Relaxed crystal structures

InBrF2 (C2/m), relaxed in optB86b-vdW:
{"group": "C2/m", "cell": {"a": 5.561, "b": 11.256, "c": 5.425, "beta": 98.06}, "sites": [["In", "4g", 0, 0.1659, 0], ["Br", "4i", 0.2347, 0, 0.2823], ["F", "8j", 0.2104, 0.3005, 0.2091]]}

InBr (Cmcm), relaxed in optB86b-vdW:
{"group": "Cmcm", "cell": {"a": 4.494, "b": 12.272, "c": 4.602}, "sites": [["In", "4c", 0, 0.3946, 0.25], ["Br", "4c", 0, 0.1479, 0.25]]}

CsBr2F (P4/mmm), relaxed in optB86b-vdW:
{"group": "P4/mmm", "cell": {"a": 4.217, "c": 7.343}, "sites": [["Cs", "1c", 0.5, 0.5, 0], ["F", "1a", 0, 0, 0], ["Br", "2g", 0, 0, 0.337]]}

Au2BrF (Cmm2), relaxed in optB86b-vdW:
{"group": "Cmm2", "cell": {"a": 6.01, "b": 5.811, "c": 4.992}, "sites": [["Au", "4d", 0.2552, 0, 0], ["Br", "2a", 0, 0, 0.3809], ["F", "2b", 0, 0.5, 0.6881]]}

SnBrF (Cmcm), relaxed in optB86b-vdW:
{"group": "Cmcm", "cell": {"a": 5.942, "b": 11.519, "c": 4.418}, "sites": [["Sn", "4c", 0, 0.1383, 0.25], ["F", "4c", 0, 0.9408, 0.25], ["Br", "4c", 0, 0.6427, 0.25]]}

SnBrF (P21/m), relaxed in optB86b-vdW:
{"group": "P2_1/m", "cell": {"a": 6.178, "b": 4.398, "c": 6.712, "beta": 122.18}, "sites": [["Sn", "2e", 0.1271, 0.25, 0.277], ["F", "2e", 0.929, 0.25, 0.8786], ["Br", "2e", 0.573, 0.25, 0.2825]]}

BiBr2F (Cmcm), relaxed in optB86b-vdW:
{"group": "Cmcm", "cell": {"a": 5.675, "b": 18.924, "c": 4.17}, "sites": [["Bi", "4c", 0, 0.097, 0.25], ["F", "4c", 0, 0.9633, 0.25], ["Br", "4c", 0, 0.5873, 0.25], ["Br", "4c", 0, 0.7961, 0.25]]}

BiBr2F (Cmc21), relaxed in optB86b-vdW:
{"group": "Cmc2_1", "cell": {"a": 5.664, "b": 18.911, "c": 4.172}, "sites": [["Bi", "4a", 0, 0.097, 0], ["Br", "4a", 0, 0.204, 0.4926], ["Br", "4a", 0, 0.4124, 0.445], ["F", "4a", 0, 0.0367, 0.4938]]}

BiBr2F (Immm), relaxed in optB86b-vdW:
{"group": "Immm", "cell": {"a": 4.172, "b": 4.547, "c": 12.577}, "sites": [["Bi", "2a", 0, 0, 0], ["Br", "4j", 0.5, 0, 0.1595], ["F", "2d", 0.5, 0, 0.5]]}

SbBr2F (Cm), relaxed in optB86b-vdW:
{"group": "Im", "cell": {"a": 3.991, "b": 13.764, "c": 4.469, "beta": 113.95}, "sites": [["Sb", "2a", 0.04, 0, 0.02], ["Br", "4b", 0.5414, 0.1431, 0.1369], ["F", "2a", 0.2254, 0, 0.5089]]}

BiBrF2 (C2/m), relaxed in optB86b-vdW:
{"group": "I2/m", "cell": {"a": 5.781, "b": 4.156, "c": 14.707, "beta": 88.44}, "sites": [["Bi", "4i", 0.2361, 0, 0.3707], ["Br", "4i", 0.7452, 0, 0.413], ["F", "4i", 0.1042, 0, 0.2299], ["F", "4i", 0.3352, 0, 0.0765]]}
